Relaxed surfaces of Sb2S2O9 (C2/c)

Miller indices refer to the conventional cell with roughly a = 13.7 Å, b = 6.7 Å, c = 19.4 Å, beta = 126.6°. A slab's termination, or an adsorbate's site, needn't be the most stable one. Unless it was free, the lattice is the bulk crystal's, which may come from another functional.

A (001) slab (36 O, 8 S and 8 Sb atoms), relaxed in r2SCAN:
52
Lattice="6.7104 0 0 -3.3552 6.8214 0 0 0 29.9664" pbc="T T F"
O 4.102 1.845 6.941
O 2.18 0.943 8.121
S 3.369 1.915 8.167
O 2.688 3.282 8.327
Sb 0.158 1.233 8.381
O 3.392 6.148 8.488
O 4.158 1.606 9.359
O 1.049 5.25 9.472
O -0.922 3.919 9.834
Sb 3.057 4.765 9.814
O 0.633 1.454 10.399
S 0.047 4.754 10.499
O -0.712 5.959 11.041
O 2.515 6.626 11.423
O 0.818 4.164 11.59
S -0.078 1.027 11.685
Sb 3.128 0.832 12.205
O -0.904 2.054 12.244
O 1.087 0.736 12.61
O 3.737 4.038 12.668
O -0.015 6.502 13.866
S 3.332 3.766 14.02
O 2.931 2.285 14.121
Sb 0.012 4.343 14.224
O 2.107 4.555 14.409
O 5.701 0.906 14.948
O 4.365 4.041 15.019
O 1.249 0.392 15.558
Sb 3.343 0.603 15.742
O 0.424 2.662 15.845
S 0.023 1.18 15.946
O 0.015 5.266 16.1
O -0.381 0.909 17.298
O 2.268 4.211 17.357
O 4.26 2.892 17.723
Sb 0.228 4.114 17.761
S 3.433 3.92 18.282
O 2.537 0.783 18.377
O -2.515 5.142 18.543
O 0.712 5.809 18.925
S 3.308 0.192 19.467
O 2.722 3.493 19.568
O 4.277 1.028 20.132
Sb 0.298 0.181 20.152
O -1.049 6.518 20.495
O -0.803 3.341 20.607
O 3.319 5.62 21.478
O 0.667 1.665 21.64
Sb 3.198 3.714 21.585
S -0.014 3.031 21.799
O 1.175 4.004 21.845
O -0.747 3.102 23.025

A (100) slab (72 O, 16 S and 16 Sb atoms), relaxed in r2SCAN with the first 36 atoms held:
104
Lattice="6.7104 0 0 0 19.6032 0 0 0 25.1013" pbc="T T F"
S 6.636 5.591 10.774
S 0.075 15.393 10.774
O 2.36 1.114 11.06
O 0.835 4.546 11.139
O 4.351 10.915 11.06
O 5.876 14.348 11.139
O 0.018 9.273 11.395
O 6.693 19.075 11.395
S 3.389 2.061 11.466
S 3.321 11.863 11.466
Sb 6.677 1.537 11.821
O 5.837 6.224 11.829
Sb 0.033 11.338 11.821
O 0.873 16.026 11.829
O 4.601 1.259 11.885
O 2.109 11.06 11.885
O 2.978 2.973 12.506
O 3.732 12.774 12.506
O 2.978 6.829 12.596
O 3.732 16.631 12.596
O 4.601 8.543 13.216
O 2.109 18.344 13.216
O 5.837 3.578 13.273
Sb 6.677 8.265 13.28
O 0.873 13.379 13.273
Sb 0.033 18.067 13.28
S 3.389 7.741 13.635
S 3.321 17.542 13.635
O 0.018 0.528 13.706
O 6.693 10.33 13.706
O 0.835 5.256 13.962
O 2.36 8.688 14.042
O 5.876 15.057 13.962
O 4.351 18.489 14.042
S 6.636 4.21 14.327
S 0.075 14.012 14.327
O 0.348 1.14 7.154
O 6.363 10.942 7.154
O 2.231 8.014 7.61
O 4.479 17.816 7.61
O 5.569 2.908 7.953
O 1.141 12.71 7.953
S 6.701 2.01 8.231
Sb 3.249 2.75 8.151
S 0.01 11.812 8.231
Sb 3.461 12.552 8.151
O 3.261 4.666 8.325
O 4.007 9.588 8.314
O 3.449 14.468 8.325
O 2.704 19.39 8.314
S 3.136 8.489 8.63
S 3.574 18.291 8.63
O 1.136 2.861 8.714
O 5.575 12.663 8.714
O 4.036 7.357 9.147
O 2.674 17.158 9.147
O 6.29 1.162 9.456
Sb 0.258 8.676 9.45
O 0.42 10.963 9.456
Sb 6.452 18.478 9.45
O 5.628 5.126 9.727
O 1.082 14.928 9.727
O 2.252 8.882 9.839
O 4.458 18.683 9.839
Sb 3.598 5.522 10.048
Sb 3.112 15.324 10.048
O 0.769 6.68 10.111
O 5.942 16.482 10.111
O 3.809 2.849 10.205
O 2.902 12.651 10.205
O 3.809 6.953 14.896
O 2.902 16.754 14.896
O 0.769 3.121 14.99
O 5.942 12.923 14.99
Sb 3.598 4.279 15.053
Sb 3.112 14.081 15.053
O 2.252 0.92 15.262
O 4.458 10.722 15.262
O 5.628 4.675 15.374
O 1.082 14.477 15.374
O 6.29 8.64 15.645
O 0.42 18.442 15.645
Sb 0.258 1.125 15.651
Sb 6.452 10.927 15.651
O 4.036 2.445 15.954
O 2.674 12.247 15.954
O 1.136 6.94 16.387
O 5.575 16.742 16.387
S 3.136 1.312 16.472
S 3.574 11.114 16.472
O 4.007 0.213 16.788
O 3.261 5.135 16.777
O 2.704 10.015 16.788
O 3.449 14.937 16.777
S 6.701 7.792 16.871
S 0.01 17.593 16.871
Sb 3.249 7.051 16.951
Sb 3.461 16.853 16.951
O 5.569 6.893 17.148
O 1.141 16.695 17.148
O 2.231 1.787 17.492
O 4.479 11.589 17.492
O 0.348 8.661 17.948
O 6.363 18.463 17.948

A (10-1) slab (72 O, 16 S and 16 Sb atoms), relaxed in r2SCAN:
104
Lattice="6.7104 0 0 0 15.7897 0 0 0 28.3647" pbc="T T F"
O 0.308 1.239 7.619
O 3.047 9.134 7.619
O 4.325 5.322 7.855
O 5.741 13.217 7.855
O 0.198 3.489 8.48
O 3.157 11.384 8.48
O 3.075 3.398 8.709
O 0.28 11.293 8.709
S 0.08 1.997 8.808
S 3.275 9.892 8.808
S 3.573 4.771 8.937
S 6.493 12.666 8.937
O 2.337 5.636 9.204
O 1.018 13.531 9.204
Sb 0.271 5.408 9.267
Sb 3.085 13.303 9.267
Sb 3.147 1.252 9.368
Sb 0.208 9.147 9.368
O 5.515 1.792 9.491
O 4.551 9.687 9.491
O 1.157 1.707 9.853
O 2.198 9.602 9.853
O 4.398 4.769 10.198
O 5.667 12.664 10.198
O 0.28 7.382 10.589
O 3.076 15.276 10.589
O 0.74 4.487 11.025
O 2.615 12.381 11.025
O 3.419 1.904 11.305
O 6.647 9.799 11.305
O 5.489 0.118 12.1
O 4.576 8.013 12.1
O 5.711 3.244 12.193
Sb 3.674 3.677 12.228
O 4.355 11.139 12.193
Sb 6.391 11.572 12.228
S 0.047 4.318 12.373
S 3.309 12.213 12.373
Sb 3.371 0.046 12.461
Sb 6.695 7.941 12.461
O 0.992 0.85 12.699
O 6.05 5.555 12.706
O 2.363 8.745 12.699
O 4.016 13.45 12.706
O 2.91 6.384 12.818
O 0.445 14.279 12.818
S 3.384 7.741 12.97
S 6.682 15.636 12.97
O 1.055 3.87 13.288
O 2.301 11.765 13.288
O 3.886 2.379 13.951
O 6.179 10.274 13.951
O 6.179 0.051 14.414
O 3.886 7.946 14.414
O 1.055 6.455 15.077
O 2.301 14.35 15.077
S 3.384 2.584 15.394
S 6.682 10.479 15.394
O 2.91 3.941 15.547
O 0.445 11.836 15.547
O 2.363 1.58 15.666
O 6.05 4.769 15.659
O 0.992 9.475 15.666
O 4.016 12.664 15.659
Sb 6.695 2.384 15.903
Sb 3.371 10.279 15.903
S 0.047 6.007 15.992
S 3.309 13.902 15.992
Sb 3.674 6.648 16.136
Sb 6.391 14.543 16.136
O 5.711 7.08 16.172
O 4.355 14.975 16.172
O 4.576 2.312 16.265
O 5.489 10.207 16.265
O 6.647 0.526 17.06
O 3.419 8.421 17.06
O 0.74 5.838 17.339
O 2.615 13.733 17.339
O 0.28 2.943 17.776
O 3.076 10.838 17.776
O 4.398 5.556 18.167
O 5.667 13.451 18.167
O 2.198 0.723 18.511
O 1.157 8.618 18.511
O 4.551 0.637 18.874
O 5.515 8.532 18.874
Sb 0.208 1.178 18.997
Sb 3.147 9.073 18.997
Sb 0.271 4.917 19.098
Sb 3.085 12.812 19.098
O 2.337 4.689 19.161
O 1.018 12.584 19.161
S 3.573 5.554 19.427
S 6.493 13.448 19.427
S 3.275 0.433 19.557
S 0.08 8.328 19.557
O 3.075 6.926 19.655
O 0.28 14.821 19.655
O 0.198 6.836 19.885
O 3.157 14.731 19.885
O 4.325 5.003 20.51
O 5.741 12.897 20.51
O 3.047 1.191 20.745
O 0.308 9.086 20.745

A (10-2) slab (108 O, 24 S and 24 Sb atoms), relaxed in r2SCAN:
156
Lattice="6.7104 0 0 0 22.059 0 0 0 29.1142" pbc="T T F"
O 5.34 0.814 7.094
O 1.37 11.844 7.094
Sb 2.7 1.457 7.93
Sb 4.01 12.486 7.93
O 2.933 3.39 8.029
O 3.777 14.42 8.029
O 0.616 1.808 8.071
O 6.095 12.837 8.071
S 6.162 0.865 8.265
S 0.548 11.895 8.265
O 0.635 6.167 8.423
O 6.076 17.197 8.423
O 3.729 10.196 8.557
O 2.981 21.226 8.557
O 6.679 10.579 8.659
O 0.032 21.609 8.659
O 5.519 4.624 9.029
O 1.191 15.653 9.029
Sb 2.999 4.888 9.253
O 3.509 7.913 9.335
Sb 3.711 15.918 9.253
O 3.201 18.943 9.335
O 5.369 1.374 9.431
S 6.689 5.384 9.448
O 1.341 12.403 9.431
S 0.021 16.414 9.448
S 3.596 9.297 9.726
S 3.115 20.326 9.726
O 1.016 4.4 10
O 5.694 15.43 10
O 2.474 1.421 10.067
O 4.236 12.451 10.067
Sb 0.19 9.185 10.358
Sb 6.521 20.214 10.358
O 2.419 9.737 10.543
O 4.292 20.766 10.543
O 6.274 6.29 10.596
O 4.797 9.526 10.643
O 0.437 17.32 10.596
O 1.913 20.556 10.643
O 3.641 3.461 10.709
O 3.07 14.491 10.709
S 3.018 2.206 11.218
S 3.692 13.235 11.218
Sb 6.174 1.783 11.511
Sb 0.536 12.813 11.511
O 0.197 10.823 11.731
O 6.514 21.852 11.731
O 2.628 5.783 11.828
O 4.082 16.812 11.828
O 4.148 1.455 11.866
O 2.563 12.485 11.866
O 1.98 2.405 12.187
O 4.73 13.434 12.187
O 0.145 8.356 12.503
O 6.565 19.385 12.503
O 4.576 6.879 12.729
O 2.134 17.909 12.729
Sb 6.577 6.367 12.781
Sb 0.133 17.396 12.781
S 3.501 5.824 12.985
S 3.209 16.853 12.985
O 4.199 4.578 13.32
O 2.511 15.607 13.32
O 2.166 10.023 13.532
O 4.544 21.053 13.532
O 4.379 10.913 13.596
O 2.332 21.943 13.596
O 6.188 1.556 13.703
Sb 0.109 9.996 13.7
O 0.522 12.585 13.703
Sb 6.601 21.025 13.7
O 0.381 3.802 13.945
O 6.33 14.831 13.945
O 2.681 6.273 14.152
O 4.03 17.302 14.152
S 3.346 10.33 14.425
S 3.365 21.36 14.425
S 6.701 2.633 14.69
S 0.009 13.663 14.69
O 6.036 6.691 14.962
O 0.674 17.72 14.962
O 3.736 9.162 15.169
O 2.974 20.192 15.169
O 3.877 0.378 15.411
Sb 3.464 2.968 15.414
O 2.833 11.408 15.411
Sb 3.246 13.997 15.414
O 1.023 2.05 15.518
O 5.687 13.08 15.518
O 5.521 2.94 15.583
O 1.189 13.97 15.583
O 0.844 8.386 15.794
O 5.866 19.415 15.794
S 0.146 7.14 16.129
S 6.565 18.169 16.129
Sb 3.222 6.597 16.333
Sb 3.489 17.626 16.333
O 1.221 6.085 16.386
O 5.489 17.114 16.386
O 3.5 4.608 16.611
O 3.21 15.637 16.611
O 5.336 10.559 16.928
O 1.375 21.589 16.928
O 5.918 0.479 17.249
O 0.793 11.508 17.249
O 5.983 7.181 17.286
O 0.727 18.21 17.286
O 3.552 2.141 17.383
O 3.158 13.17 17.383
Sb 3.891 0.151 17.603
Sb 2.819 11.18 17.603
S 6.373 10.758 17.896
S 0.337 21.787 17.896
O 0.286 9.503 18.405
O 6.425 20.532 18.405
O 1.442 3.437 18.472
O 2.919 6.673 18.518
O 5.268 14.467 18.472
O 3.792 17.703 18.518
O 5.774 3.227 18.571
O 0.937 14.256 18.571
Sb 3.545 3.779 18.756
Sb 3.165 14.808 18.756
O 0.881 0.513 19.047
O 5.829 11.543 19.047
O 4.371 8.563 19.114
O 2.339 19.593 19.114
S 0.24 3.667 19.388
S 6.47 14.696 19.388
O 4.696 0.56 19.683
S 3.334 7.579 19.666
O 2.014 11.59 19.683
S 3.377 18.609 19.666
O 0.154 5.05 19.779
O 6.557 16.08 19.779
Sb 6.354 8.075 19.861
Sb 0.356 19.105 19.861
O 2.164 8.34 20.085
O 4.546 19.369 20.085
O 3.323 2.384 20.455
O 3.387 13.414 20.455
O 0.374 2.768 20.557
O 6.336 13.797 20.557
O 3.99 6.796 20.691
O 2.72 17.826 20.691
S 3.903 1.069 20.849
S 2.807 12.098 20.849
O 2.74 0.126 21.043
O 3.971 11.156 21.043
O 6.289 9.574 21.085
O 0.422 20.603 21.085
Sb 0.655 0.477 21.184
Sb 6.055 11.507 21.184
O 4.725 1.12 22.02
O 1.985 12.149 22.02
